Relaxed crystal structures

ZrCuGe (I4/mmm), relaxed in r2SCAN:
{"group": "I4/mmm", "cell": {"a": 3.804, "c": 13.545}, "sites": [["Zr", "4e", 0, 0, 0.168], ["Cu", "4c", 0, 0.5, 0], ["Ge", "4e", 0, 0, 0.3741]]}

ZrCuGe (I4/mmm), relaxed in PBEsol:
{"group": "I4/mmm", "cell": {"a": 3.776, "c": 13.429}, "sites": [["Zr", "4e", 0, 0, 0.1684], ["Cu", "4c", 0, 0.5, 0], ["Ge", "4e", 0, 0, 0.3743]]}

Zr2Cu2GeSi (I4mm), relaxed in r2SCAN:
{"group": "I4mm", "cell": {"a": 3.775, "c": 13.437}, "sites": [["Zr", "2a", 0, 0, 0.166], ["Zr", "2a", 0, 0, 0.8271], ["Cu", "4b", 0, 0.5, 0.0007], ["Ge", "2a", 0, 0, 0.3737], ["Si", "2a", 0, 0, 0.6203]]}

HfZrCu2GeSi (I4mm), relaxed in r2SCAN:
{"group": "I4mm", "cell": {"a": 3.755, "c": 13.388}, "sites": [["Hf", "2a", 0, 0, 0.165], ["Zr", "2a", 0, 0, 0.8249], ["Cu", "4b", 0, 0.5, 0.0003], ["Ge", "2a", 0, 0, 0.3719], ["Si", "2a", 0, 0, 0.6198]]}

ZrNbCu2GeSi (I4mm), relaxed in r2SCAN:
{"group": "I4mm", "cell": {"a": 3.693, "c": 13.27}, "sites": [["Nb", "2a", 0, 0, 0.166], ["Zr", "2a", 0, 0, 0.8217], ["Cu", "4b", 0, 0.5, -0.0002], ["Ge", "2a", 0, 0, 0.371], ["Si", "2a", 0, 0, 0.6187]]}

ScZrCu2GeSi (I4mm), relaxed in r2SCAN:
{"group": "I4mm", "cell": {"a": 3.783, "c": 13.408}, "sites": [["Zr", "2a", 0, 0, 0.164], ["Sc", "2a", 0, 0, 0.8254], ["Cu", "4b", 0, 0.5, -0.0029], ["Ge", "2a", 0, 0, 0.3727], ["Si", "2a", 0, 0, 0.616]]}

Nb2Cu2GeSi (P4mm), relaxed in r2SCAN:
{"group": "P4mm", "cell": {"a": 3.587, "c": 6.683}, "sites": [["Nb", "1a", 0, 0, 0.335], ["Nb", "1b", 0.5, 0.5, 0.6063], ["Cu", "2c", 0.5, 0, -0.0171], ["Ge", "1a", 0, 0, 0.7331], ["Si", "1b", 0.5, 0.5, 0.2163]]}

Zr3Cu3GeSi2 (Fmmm), relaxed in r2SCAN:
{"group": "Fmmm", "cell": {"a": 5.325, "b": 15.981, "c": 13.39}, "sites": [["Zr", "8i", 0, 0, 0.168], ["Zr", "16m", 0, 0.3321, 0.1709], ["Cu", "8e", 0.25, 0.25, 0], ["Cu", "16o", 0.2467, 0.0855, 0], ["Ge", "8i", 0, 0, 0.3759], ["Si", "16m", 0, 0.3332, 0.379]]}

ZrTiCu2GeSi (I4mm), relaxed in r2SCAN:
{"group": "I4mm", "cell": {"a": 3.701, "c": 13.224}, "sites": [["Ti", "2a", 0, 0, 0.161], ["Zr", "2a", 0, 0, 0.8207], ["Cu", "4b", 0, 0.5, -0.0011], ["Ge", "2a", 0, 0, 0.3662], ["Si", "2a", 0, 0, 0.6187]]}

Zr2Cu2GeSi (P21/m), relaxed in r2SCAN:
{"group": "P2_1/m", "cell": {"a": 6.539, "b": 3.954, "c": 7.317, "beta": 90.06}, "sites": [["Zr", "2e", 0.0075, 0.25, 0.6923], ["Zr", "2e", 0.509, 0.25, 0.8014], ["Cu", "2e", 0.1783, 0.25, 0.0848], ["Cu", "2e", 0.6668, 0.25, 0.4283], ["Ge", "2e", 0.7807, 0.25, 0.1002], ["Si", "2e", 0.2798, 0.25, 0.4023]]}

Zr2Cu2GeSi (Cmcm), relaxed in r2SCAN:
{"group": "Cmcm", "cell": {"a": 5.339, "b": 13.434, "c": 5.34}, "sites": [["Zr", "4c", 0, 0.9176, 0.25], ["Zr", "4c", 0, 0.5792, 0.25], ["Cu", "8d", 0.25, 0.25, 0], ["Ge", "4c", 0, 0.1243, 0.25], ["Si", "4c", 0, 0.3711, 0.25]]}
